Relaxed structures: P63/mmc Ta4AlC3(0001) on P-3m1 SnS2(0001)

4 cells of Ta4AlC3(0001) on 3 of SnS2(0001), with [2-1-10] along [1-100]; the film is strained by +1.8% and +1.8% in the plane and −1.5% along its normal. The learned potential PET-MAD placed the film on the substrate, for up to three pairs of terminations. DFT then relaxed up to 6 Å on each side of the interface, with the rest of the substrate held and the rest of the film rigid, and the same atoms of each slab alone.

The interface (4 Al, 12 C, 24 S, 12 Sn and 16 Ta atoms), relaxed in r2SCAN+rVV10:
68
Lattice="0 6.3461 0 -5.4959 -3.1731 0 0 0 46.08" pbc="T T F"
S -3.662 -2.113 6.534
S -5.494 1.06 6.534
S -1.83 1.06 6.534
Sn -5.494 -3.17 7.999
Sn -3.662 0.003 7.999
Sn -1.83 3.176 7.999
S -1.832 -1.055 9.462
S -3.664 2.118 9.462
S 0 2.118 9.462
S -3.664 -2.115 12.459
S -1.832 1.058 12.459
S 0 4.231 12.459
Sn -3.664 0 13.923
Sn 0 0 13.923
Sn -1.832 3.173 13.923
S -1.832 -1.058 15.387
S -3.664 2.115 15.387
S 0 2.115 15.387
S -3.664 -2.115 18.387
S -1.832 1.058 18.387
S 0 4.231 18.387
Sn -3.664 0 19.851
Sn 0 0 19.851
Sn -1.832 3.173 19.851
S -1.832 -1.058 21.315
S -3.664 2.115 21.315
S 0 2.115 21.315
S -3.722 -2.101 24.237
S -5.486 0.99 24.234
S -1.792 1.071 24.245
Sn -3.647 -0.01 25.696
Sn -1.851 3.181 25.69
Sn -0.005 6.306 25.695
S -5.495 -1.077 27.71
S -3.666 2.11 28.289
S -1.84 5.28 28.315
Ta -5.492 -1.06 29.997
Ta -2.75 0.533 30.013
Ta -5.485 2.116 30.011
Ta -2.753 3.692 30.004
C -3.663 -1.063 31.161
C -0.917 0.524 31.161
C -0.917 3.699 31.157
C -3.664 2.111 31.259
Ta -4.582 -2.639 32.427
Ta -4.588 0.523 32.428
Ta -1.822 2.103 32.426
Ta -1.832 5.283 32.457
C -2.748 0.521 33.764
C -0.001 2.11 33.771
C -2.746 3.701 33.764
C -0.003 5.283 33.764
Ta -3.666 -1.066 35.074
Ta -0.917 0.521 35.074
Ta -3.666 2.107 35.074
Ta -0.917 3.694 35.074
C -4.582 0.522 36.346
C -1.834 2.109 36.346
C -4.582 3.696 36.346
C -1.834 5.282 36.346
Ta -2.75 0.525 37.511
Ta -0.002 2.112 37.511
Ta -2.75 3.698 37.511
Ta -0.002 5.285 37.511
Al -3.659 -1.066 39.679
Al -0.911 0.521 39.679
Al -3.659 2.107 39.679
Al -0.911 3.694 39.679

The strained slab of P63/mmc Ta4AlC3(0001) alone (4 Al, 12 C and 16 Ta atoms), relaxed in r2SCAN+rVV10:
32
Lattice="0 6.3461 0 -5.4959 -3.1731 0 0 0 23.04" pbc="T T F"
Ta -5.492 -1.066 6.688
Ta -2.744 0.521 6.688
Ta -5.492 2.107 6.688
Ta -2.744 3.694 6.688
C -3.662 -1.068 7.822
C -0.914 0.518 7.822
C -3.662 2.105 7.822
C -0.914 3.691 7.822
Ta -4.58 0.515 9.111
Ta -1.832 2.101 9.111
Ta -4.58 3.688 9.111
Ta -1.832 5.274 9.111
C -5.494 -1.069 10.437
C -2.746 0.518 10.437
C -5.494 2.104 10.437
C -2.746 3.691 10.437
Ta -3.662 -1.071 11.737
Ta -0.914 0.515 11.737
Ta -3.662 2.102 11.737
Ta -0.914 3.689 11.737
C -4.579 0.517 13.01
C -1.831 2.104 13.01
C -4.579 3.69 13.01
C -1.831 5.277 13.01
Ta -5.495 -1.067 14.174
Ta -2.747 0.52 14.174
Ta -5.495 2.106 14.174
Ta -2.747 3.693 14.174
Al -3.656 -1.071 16.343
Al -0.908 0.515 16.343
Al -3.656 2.102 16.343
Al -0.908 3.688 16.343

The interface (4 Al, 12 C, 24 S, 12 Sn and 16 Ta atoms), relaxed in r2SCAN+rVV10:
68
Lattice="0 6.3461 0 -5.4959 -3.1731 0 0 0 48" pbc="T T F"
S -3.662 -2.113 7.439
S -5.494 1.06 7.439
S -1.83 1.06 7.439
Sn -5.494 -3.17 8.903
Sn -3.662 0.003 8.903
Sn -1.83 3.176 8.903
S -1.832 -1.055 10.367
S -3.664 2.118 10.367
S 0 2.118 10.367
S -3.664 -2.115 13.364
S -1.832 1.058 13.364
S 0 4.231 13.364
Sn -3.664 0 14.828
Sn 0 0 14.828
Sn -1.832 3.173 14.828
S -1.832 -1.058 16.291
S -3.664 2.115 16.291
S 0 2.115 16.291
S -3.664 -2.115 19.292
S -1.832 1.058 19.292
S 0 4.231 19.292
Sn -3.664 0 20.756
Sn 0 0 20.756
Sn -1.832 3.173 20.756
S -1.832 -1.058 22.219
S -3.664 2.115 22.219
S 0 2.115 22.219
S -3.743 -2.128 25.125
S -5.442 0.99 25.111
S -1.796 1.131 25.114
Sn -3.599 -0.026 26.584
Sn -1.829 3.238 26.578
Sn -0.058 6.3 26.58
S 0 2.116 28.922
S -3.665 2.121 29.292
S -1.833 -1.055 30.06
Al -2.864 0.763 30.961
Al -5.239 2.104 30.962
Al -2.891 3.49 30.963
Al -0.001 2.118 31.062
Ta -1.832 -1.055 33.115
Ta -4.581 -2.643 33.176
Ta -4.577 0.533 33.175
Ta -1.833 2.119 33.175
C -3.637 -1.056 34.35
C -0.93 0.505 34.351
C -3.664 2.117 34.367
C -0.931 3.726 34.35
Ta -2.747 0.524 35.616
Ta -0.002 2.113 35.613
Ta -2.749 3.705 35.615
Ta -0.006 5.285 35.616
C -4.58 -2.643 36.933
C -1.832 -1.056 36.933
C -4.58 0.53 36.933
C -1.832 2.117 36.933
Ta -3.663 -1.054 38.238
Ta -0.915 0.533 38.238
Ta -3.663 2.119 38.238
Ta -0.915 3.706 38.238
C -2.748 0.532 39.506
C 0 2.118 39.506
C -2.748 3.705 39.506
C 0 5.291 39.506
Ta -4.582 -2.64 40.676
Ta -1.834 -1.053 40.676
Ta -4.582 0.533 40.676
Ta -1.834 2.12 40.676

The strained slab of P63/mmc Ta4AlC3(0001) alone (4 Al, 12 C and 16 Ta atoms), relaxed in r2SCAN+rVV10:
32
Lattice="0 6.3461 0 -5.4959 -3.1731 0 0 0 23.04" pbc="T T F"
Al -5.492 -1.062 6.632
Al -2.744 0.525 6.632
Al -5.492 2.112 6.632
Al -2.744 3.698 6.632
Ta -4.575 0.528 8.836
Ta -1.827 2.114 8.836
Ta -4.575 3.701 8.836
Ta -1.827 5.287 8.836
C -3.661 -1.061 10.023
C -0.913 0.525 10.023
C -3.661 2.112 10.023
C -0.913 3.698 10.023
Ta -5.494 -1.063 11.29
Ta -2.746 0.523 11.29
Ta -5.494 2.11 11.29
Ta -2.746 3.696 11.29
C -4.576 0.526 12.6
C -1.828 2.113 12.6
C -4.576 3.699 12.6
C -1.828 5.286 12.6
Ta -3.659 -1.058 13.905
Ta -0.911 0.528 13.905
Ta -3.659 2.115 13.905
Ta -0.911 3.701 13.905
C -5.493 -1.059 15.173
C -2.745 0.527 15.173
C -5.493 2.114 15.173
C -2.745 3.701 15.173
Ta -4.578 0.529 16.343
Ta -1.831 2.115 16.343
Ta -4.578 3.702 16.343
Ta -1.831 5.288 16.343
